Relaxed surfaces of Nb2ZrMnFe4 (R3m)

Miller indices refer to the conventional cell with roughly a = 9.9 Å, c = 12.3 Å. A slab's termination, or an adsorbate's site, needn't be the most stable one. Unless it was free, the lattice is the bulk crystal's, which may come from another functional.

A (21-31) slab (48 Fe, 12 Mn, 24 Nb and 12 Zr atoms, net moment 122.3 μB), relaxed in r2SCAN with the first 32 atoms held:
96
Lattice="7.05 0 0 0.3202 15.8561 0 0 0 27.5567" pbc="T T F"
Zr 2.801 2.031 11.805
Zr 6.408 9.996 11.876
Nb 0.114 3.237 12.201
Fe 5.475 7.21 12.217
Mn 3.798 11.186 12.189
Fe 2.135 15.126 12.195
Nb 1.246 12.392 12.52
Nb 4.499 4.516 12.621
Fe 5.358 1.651 13.006
Fe 0.18 5.664 12.998
Fe 2.029 9.58 12.987
Fe 3.853 13.564 12.97
Zr 6.514 14.802 13.336
Nb 2.834 6.81 13.374
Fe 5.572 11.979 13.746
Mn 3.584 0.089 13.79
Fe 1.935 4.068 13.79
Mn 0.245 8.006 13.767
Nb 4.613 9.148 14.142
Nb 1.033 1.257 14.238
Fe 5.475 6.446 14.543
Fe 0.29 10.371 14.544
Fe 2.148 14.39 14.547
Fe 3.639 2.468 14.571
Zr 3.015 11.573 14.939
Zr 6.301 3.682 15.01
Mn 3.691 4.871 15.322
Fe 2.029 8.812 15.328
Nb 0.327 12.778 15.334
Fe 5.368 0.895 15.351
Nb 1.139 6.078 15.653
Nb 4.712 14.058 15.754
Mn 0.262 4.74 7.449
Fe 1.596 0.747 7.637
Nb 4.533 5.803 8.14
Nb 1.209 13.824 8.314
Fe 5.491 3.269 8.41
Fe 0.184 7.145 8.442
Fe 2.255 11.234 8.388
Fe 3.732 14.988 8.401
Zr 6.128 0.418 8.684
Zr 2.952 8.392 8.691
Nb 7.222 9.641 8.869
Mn 3.564 1.632 9.001
Fe 1.959 5.647 9.109
Fe 5.53 13.482 9.12
Nb 1.065 2.846 9.384
Nb 4.57 10.9 9.649
Fe 1.786 0.042 9.876
Fe 3.651 4.016 9.863
Fe 5.492 8.065 9.858
Fe 0.243 11.934 9.87
Zr 6.377 5.297 10.25
Nb 2.953 13.142 10.345
Fe 5.351 2.393 10.605
Fe 1.973 10.358 10.633
Mn 0.32 14.322 10.647
Mn 3.719 6.437 10.653
Nb 4.729 15.474 11.008
Nb 1.16 7.652 11.074
Fe 0.058 0.823 11.392
Fe 1.958 4.874 11.439
Fe 3.736 8.797 11.421
Fe 5.594 12.784 11.452
Fe 1.922 3.28 16.107
Fe 3.74 7.228 16.105
Fe 5.583 11.185 16.108
Fe 0.386 15.206 16.126
Nb 2.746 0.499 16.481
Zr 6.42 8.44 16.454
Mn 3.791 9.602 16.82
Mn 0.129 1.717 16.894
Fe 5.513 5.683 16.895
Fe 2.139 13.623 16.953
Nb 4.527 2.834 17.267
Nb 1.224 10.774 17.342
Fe 5.392 0.136 17.662
Fe 0.206 4.11 17.686
Fe 1.981 7.993 17.707
Fe 3.869 11.995 17.655
Zr 2.898 5.267 18.057
Zr 6.423 13.156 18.208
Fe 1.96 2.474 18.41
Fe 5.583 10.379 18.381
Mn 3.915 14.403 18.568
Nb 1.328 15.598 18.616
Nb 0.201 6.473 18.692
Nb 4.697 7.786 18.768
Fe 3.704 0.992 19.102
Fe 0.306 9.033 19.147
Fe 2.014 12.548 19.057
Fe 5.408 4.838 19.16
Nb 3.105 9.8 19.279
Zr 6.418 2.255 19.582
Fe 6.006 15.433 19.93
Mn 3.693 3.312 20.082
